Relaxed surfaces of YCa2LiMg2S6 (C2/m)

Miller indices refer to the conventional cell with roughly a = 6.7 Å, b = 11.6 Å, c = 6.6 Å, beta = 109.8°. A slab's termination, or an adsorbate's site, needn't be the most stable one. Unless it was free, the lattice is the bulk crystal's, which may come from another functional.

A (131) slab (8 Ca, 4 Li, 8 Mg, 24 S and 4 Y atoms), relaxed in r2SCAN+rVV10:
48
Lattice="8.54 0 0 3.3094 10.3833 0 0 0 23.5984" pbc="T T F"
S 7.191 0.541 7.62
S 2.192 2.258 7.611
S 5.471 3.809 7.622
S 8.999 5.568 7.721
Ca 6.407 6.538 7.666
S 3.724 7.246 7.675
Ca 4.599 9.967 7.699
S 7.238 9.202 7.753
Mg 4.661 1.27 7.931
Y 8.144 3.034 7.856
Mg 2.924 4.741 7.908
Li 9.671 8.232 7.899
Mg 7.133 9.074 10.345
Ca 7.245 0.4 10.409
Li 2.096 2.1 10.426
Ca 5.475 3.891 10.424
S 2.84 4.778 10.414
Mg 8.875 5.633 10.354
S 6.392 6.541 10.434
Y 3.761 7.345 10.383
S 9.659 8.121 10.418
S 4.584 1.226 10.462
S 8.14 3.088 10.49
S 4.637 9.895 10.498
S 8.771 5.498 13.109
S 3.788 7.36 13.136
S 7.044 9.074 13.1
S 7.252 0.466 13.18
Y 4.611 1.242 13.215
S 1.98 2.045 13.164
Mg 8.036 2.953 13.244
S 5.532 3.809 13.184
Ca 2.896 4.696 13.174
Li 6.275 6.486 13.173
Ca 9.667 8.186 13.189
Mg 4.548 9.895 13.253
Li 7.241 0.354 15.7
Mg 5.448 3.845 15.69
Y 8.768 5.553 15.742
Mg 3.711 7.316 15.667
S 4.443 9.768 15.846
S 4.648 1.34 15.923
Ca 1.964 2.049 15.932
S 7.913 3.019 15.877
Ca 7.082 9.002 15.9
S 2.901 4.777 15.976
S 6.18 6.329 15.988
S 9.72 8.046 15.979

A (10-1) slab (8 Ca, 4 Li, 8 Mg, 24 S and 4 Y atoms), relaxed in r2SCAN+rVV10:
48
Lattice="7.634 0 0 0 11.5658 0 0 0 23.6565" pbc="T T F"
S 2.061 0 7.561
S 5.686 3.844 7.617
S 5.686 7.722 7.617
S 5.584 0 7.73
Ca 0.034 1.895 7.736
Ca 0.034 9.671 7.736
S 1.946 3.859 7.79
Y 7.621 5.783 7.786
S 1.946 7.707 7.79
Mg 3.742 1.938 7.928
Li 3.785 5.783 7.911
Mg 3.742 9.628 7.928
Li 1.871 0 10.241
S 3.7 1.915 10.433
Mg 1.834 3.846 10.421
Ca 5.666 3.872 10.422
S 0.049 5.783 10.399
Mg 1.834 7.72 10.421
Ca 5.666 7.694 10.422
S 3.7 9.651 10.433
Y 5.692 0 10.459
S 0.004 1.913 10.546
S 3.632 5.783 10.499
S 0.004 9.653 10.546
S 1.717 3.87 13.11
S 1.717 7.696 13.11
S 5.724 0 13.158
Ca 3.69 1.911 13.234
Mg 7.522 1.937 13.236
S 5.655 3.868 13.224
Y 3.663 5.783 13.198
S 5.655 7.698 13.224
Mg 7.522 9.628 13.236
Ca 3.69 9.655 13.234
S 1.672 0 13.258
Li 7.485 5.783 13.416
Li 5.57 0 15.745
Mg 5.613 3.845 15.729
Mg 5.613 7.721 15.729
Y 1.734 0 15.87
S 7.409 1.924 15.866
Ca 1.687 3.888 15.921
S 3.771 5.783 15.927
Ca 1.687 7.678 15.921
S 7.409 9.642 15.866
S 3.669 1.939 16.04
S 3.669 9.627 16.04
S 7.294 5.783 16.096
